Relaxed structures: P42/mnm MgF2(101) on C2/c CaAl4O7(100)

2 cells of MgF2(101) on 1 of CaAl4O7(100), with [10-1] along [001]; the film is strained by −1.0% and −3.4% in the plane and +1.9% along its normal. The learned potential PET-MAD placed the film on the substrate, for up to three pairs of terminations. DFT then relaxed up to 6 Å on each side of the interface, with the rest of the substrate held and the rest of the film rigid, and the same atoms of each slab alone.

The strained slab of P42/mnm MgF2(101) alone (64 F and 32 Mg atoms), relaxed in r2SCAN+rVV10:
96
Lattice="5.441 0 0 0 8.8619 0 0 0 33.6" pbc="T T F"
F 1.316 3.037 6.982
F 4.037 3.592 6.982
F 1.315 7.469 6.982
F 4.037 8.023 6.983
Mg 5.205 2.33 7.788
Mg 2.484 4.297 7.788
Mg 5.205 6.761 7.788
Mg 2.484 8.729 7.788
F 0.863 0.843 8.498
F 3.585 1.352 8.498
F 0.863 5.274 8.497
F 3.585 5.783 8.498
F 5.105 3.075 9.599
F 2.385 3.555 9.6
F 5.106 7.505 9.599
F 2.385 7.986 9.599
Mg 0.805 0.01 10.345
Mg 3.526 2.187 10.345
Mg 0.805 4.442 10.345
Mg 3.526 6.618 10.345
F 4.678 0.866 11.147
F 1.958 1.331 11.148
F 4.678 5.297 11.147
F 1.958 5.762 11.147
F 3.476 3.082 12.138
F 0.755 3.547 12.139
F 3.476 7.513 12.138
F 0.755 7.978 12.139
Mg 1.909 2.207 12.94
Mg 4.629 4.422 12.94
Mg 1.909 6.638 12.94
Mg 4.629 8.853 12.94
F 3.062 0.877 13.737
F 0.339 1.319 13.739
F 3.062 5.308 13.737
F 0.339 5.75 13.739
F 1.826 3.094 14.716
F 4.544 3.536 14.718
F 1.826 7.525 14.716
F 4.544 7.967 14.718
Mg 0.258 2.207 15.514
Mg 2.978 4.422 15.514
Mg 0.258 6.638 15.514
Mg 2.978 8.853 15.514
F 1.412 0.877 16.311
F 4.13 1.319 16.313
F 1.412 5.308 16.311
F 4.13 5.75 16.313
F 0.175 3.094 17.29
F 2.893 3.536 17.292
F 0.175 7.525 17.29
F 2.893 7.967 17.292
Mg 4.048 2.207 18.088
Mg 1.327 4.422 18.089
Mg 4.048 6.638 18.088
Mg 1.327 8.853 18.089
F 5.202 0.877 18.886
F 2.479 1.319 18.887
F 5.202 5.308 18.886
F 2.479 5.75 18.887
F 3.966 3.094 19.864
F 1.243 3.536 19.866
F 3.966 7.525 19.864
F 1.243 7.967 19.866
Mg 2.397 2.207 20.662
Mg 5.118 4.422 20.663
Mg 2.397 6.638 20.662
Mg 5.118 8.853 20.663
F 3.551 0.877 21.46
F 0.828 1.319 21.462
F 3.551 5.308 21.46
F 0.828 5.75 21.462
F 2.339 3.088 22.447
F 5.063 3.542 22.448
F 2.339 7.519 22.447
F 5.063 7.973 22.448
Mg 0.776 2.225 23.249
Mg 3.496 4.402 23.248
Mg 0.776 6.656 23.249
Mg 3.496 8.833 23.248
F 1.923 0.867 23.995
F 4.644 1.328 23.996
F 1.923 5.298 23.995
F 4.644 5.759 23.996
F 0.717 3.065 25.097
F 3.438 3.56 25.096
F 0.717 7.496 25.097
F 3.438 7.99 25.096
Mg 1.827 0.115 25.803
Mg 4.545 2.079 25.802
Mg 1.827 4.546 25.803
Mg 4.545 6.509 25.802
F 0.288 0.838 26.625
F 3.005 1.361 26.625
F 0.288 5.269 26.625
F 3.005 5.793 26.625
